Relaxed point defects in Ho5Sc3Ir2Al2 (F-43m)

Each is one defect in a periodic cell, named by the atoms that it adds and removes. Nearby atoms may have rearranged, and its site needn't be the most stable one. Unless it was free, the lattice is the bulk crystal's, which may come from another functional.

One Ho vacancy (Al8Ho19Ir8Sc12), relaxed in r2SCAN:
47
Lattice="6.5696 0 6.5696 0 -6.5696 -6.5696 26.2785 0 0" pbc="T T T"
Sc 3.948 -6.49 -6.443
Ho 14.416 -5.253 -5.226
Ir 11.6 -5.168 -5.107
Al 1.722 -4.993 -4.816
Sc 6.464 -6.532 -4.318
Al 4.443 -4.383 -4.231
Sc 19.74 -6.514 -4.122
Ho 23.081 -5.806 -3.35
Ho 25.622 -3.331 -3.286
Ho 12.403 -3.264 -3.243
Ho 9.79 -5.746 -3.145
Ho 7.319 -3.319 -3.12
Sc 26.383 -6.476 -2.625
Al 15.342 -4.328 -2.212
Al 2.306 -4.381 -2.093
Al 4.421 -2.246 -2.059
Ir 21.141 -5.138 -1.494
Ir 24.883 -1.51 -1.453
Ho 18.381 -5.178 -1.351
Ho 5.231 -5.347 -1.322
Ir 11.675 -1.386 -1.333
Ir 7.95 -5.123 -0.786
Ho 22.976 -3.307 -0.727
Ho 9.884 -3.297 -0.6
Sc 23.896 -6.551 -0.034
Sc 15.641 -6.461 0.014
Sc 26.291 -4.212 -0.047
Sc 19.699 -2.361 -0.038
Sc 22.011 -0.023 -0.018
Sc 13.147 -4.069 0.087
Sc 6.631 -2.649 0.091
Ho 16.436 -3.237 0.729
Ho 29.621 -3.258 0.776
Ho 24.934 -1.346 1.259
Ir 32.005 -5.128 1.376
Ir 27.72 -0.983 1.367
Ir 14.533 -1.466 1.476
Ho 11.812 -1.328 1.485
Al 24.062 -4.333 2.203
Al 21.93 -2.2 2.207
Ho 27.042 -3.204 3.207
Ho 16.416 -0.692 3.323
Ho 29.573 -0.699 3.29
Al 24.087 -2.174 4.316
Sc 13.079 -0.014 4.345
Ho 7.888 -1.336 5.209
Ho 21.046 -1.312 5.239

One Sc vacancy (Al8Ho20Ir8Sc11), relaxed in r2SCAN:
47
Lattice="6.5696 0 6.5696 0 -6.5696 -6.5696 26.2785 0 0" pbc="T T T"
Ho 1.391 -5.273 -5.273
Ho 14.468 -5.212 -5.21
Ir 11.678 -5.143 -5.124
Al 4.383 -4.298 -4.293
Sc 19.69 -6.568 -4.169
Sc 6.618 -6.567 -4.129
Ho 22.983 -5.862 -3.31
Ho 20.382 -3.311 -3.258
Ho 25.643 -3.297 -3.273
Ho 9.888 -5.903 -3.225
Sc 26.293 -6.568 -2.466
Al 4.383 -2.277 -2.272
Al 15.351 -4.357 -2.212
Al 2.237 -4.338 -2.232
Ir 7.911 -5.077 -1.493
Ir 21.166 -5.16 -1.409
Ir 11.678 -1.446 -1.427
Ho 14.468 -1.36 -1.357
Ho 5.191 -5.233 -1.336
Ho 18.37 -5.237 -1.333
Ho 1.391 -1.296 -1.296
Ho 9.888 -3.345 -0.666
Ho 22.983 -3.26 -0.707
Sc 23.825 -6.553 -0.017
Sc 28.628 -6.538 -0.032
Sc 13.138 -4.214 0.018
Sc 26.293 -4.104 -0.002
Sc 6.618 -2.441 -0.003
Sc 19.69 -2.401 -0.002
Sc 9.007 -0.032 0.032
Ho 16.418 -3.29 0.689
Ho 29.589 -3.245 0.68
Ho 24.887 -1.321 1.321
Ir 31.449 -5.108 1.44
Ho 11.815 -1.351 1.351
Ir 14.605 -1.403 1.403
Ir 27.608 -1.498 1.498
Al 24.051 -4.342 2.223
Al 8.809 -2.239 2.239
Al 21.918 -2.211 2.211
Ho 29.589 -0.68 3.245
Ho 13.838 -3.259 3.259
Ho 19.022 -3.284 3.284
Ho 16.418 -0.689 3.29
Sc 13.138 -0.018 4.214
Al 24.051 -2.223 4.342
Ir 31.449 -1.44 5.108

One Ir vacancy (Al8Ho20Ir7Sc12), relaxed in r2SCAN:
47
Lattice="6.5696 0 6.5696 0 -6.5696 -6.5696 26.2785 0 0" pbc="T T T"
Sc 8.882 -6.531 -6.497
Ho 1.361 -5.208 -5.208
Sc 19.771 -6.508 -4.277
Al 17.492 -4.367 -4.337
Ho 22.998 -5.879 -3.272
Ho 9.862 -5.827 -3.287
Ho 20.399 -3.28 -3.272
Sc 13.146 -6.563 -2.45
Al 15.351 -4.358 -2.198
Al 2.236 -4.334 -2.225
Al 17.466 -2.243 -2.201
Ho 18.344 -5.278 -1.352
Ir 21.093 -5.186 -1.438
Ir 8.034 -5.105 -1.373
Ho 14.431 -1.365 -1.352
Ho 5.241 -5.211 -1.343
Ho 9.877 -3.263 -0.745
Ho 22.986 -3.292 -0.708
Sc 10.727 -6.549 -0.015
Sc 26.278 -4.126 -0.027
Sc 6.59 -2.412 -0.015
Sc 19.692 -2.437 0.011
Sc 17.272 -0.017 0.011
Sc 13.178 -4.257 0.072
Ho 16.433 -3.276 0.727
Ho 29.563 -3.285 0.701
Ho 11.792 -1.347 1.304
Ho 21.068 -5.21 1.356
Ir 18.322 -5.146 1.416
Ir 31.424 -5.142 1.427
Ir 14.563 -1.387 1.416
Ir 27.706 -1.424 1.427
Ho 24.935 -1.343 1.353
Al 10.94 -4.325 2.209
Al 8.815 -2.2 2.209
Al 21.911 -2.217 2.232
Sc 6.551 -0.019 2.451
Ho 13.882 -3.277 3.282
Ho 18.97 -3.281 3.288
Ho 32.148 -3.285 3.28
Ho 16.428 -0.739 3.288
Ho 29.563 -0.7 3.28
Sc 26.276 -0.003 4.178
Al 10.943 -2.196 4.328
Ir 31.422 -1.426 5.142
Ho 7.928 -1.329 5.226
Sc 28.722 0 6.543

One Al vacancy (Al7Ho20Ir8Sc12), relaxed in r2SCAN:
47
Lattice="6.5696 0 6.5696 0 -6.5696 -6.5696 26.2785 0 0" pbc="T T T"
Sc 17.303 -6.565 -6.554
Ho 1.313 -5.256 -5.239
Ir 11.724 -5.158 -5.1
Al 4.326 -4.415 -4.409
Al 17.497 -4.35 -4.343
Sc 19.72 -6.558 -4.144
Ho 22.991 -5.869 -3.29
Ho 9.847 -5.829 -3.285
Ho 7.31 -3.292 -3.285
Ho 12.445 -3.274 -3.268
Sc 13.22 -6.488 -2.402
Al 28.431 -4.417 -2.254
Al 15.368 -4.341 -2.207
Al 17.489 -2.22 -2.207
Ho 5.218 -5.253 -1.38
Ir 7.991 -5.148 -1.438
Ir 21.135 -5.144 -1.434
Ir 11.715 -1.424 -1.395
Ho 18.369 -5.225 -1.315
Ho 14.484 -1.34 -1.315
Ho 9.852 -3.287 -0.694
Ho 22.988 -3.29 -0.701
Sc 28.691 -6.552 -0.021
Sc 10.744 -6.521 0.038
Sc 13.12 -4.158 0.036
Sc 26.296 -4.157 -0.021
Sc 6.618 -2.395 0.038
Sc 19.714 -2.406 0.016
Sc 8.982 -0.02 0.036
Ho 16.421 -3.288 0.728
Ho 29.554 -3.294 0.705
Ho 21.067 -5.212 1.346
Ho 24.936 -1.342 1.334
Ir 31.388 -5.135 1.379
Ir 27.713 -1.461 1.379
Ho 11.784 -1.355 1.355
Ir 14.551 -1.415 1.469
Al 8.724 -2.244 2.161
Al 21.929 -2.212 2.227
Sc 6.566 -0.004 2.384
Ho 26.979 -3.287 3.279
Ho 32.135 -3.299 3.264
Ho 16.435 -0.694 3.301
Ho 29.549 -0.713 3.264
Sc 26.268 -0.01 4.184
Ir 31.414 -1.434 5.129
Ho 7.886 -1.351 5.19
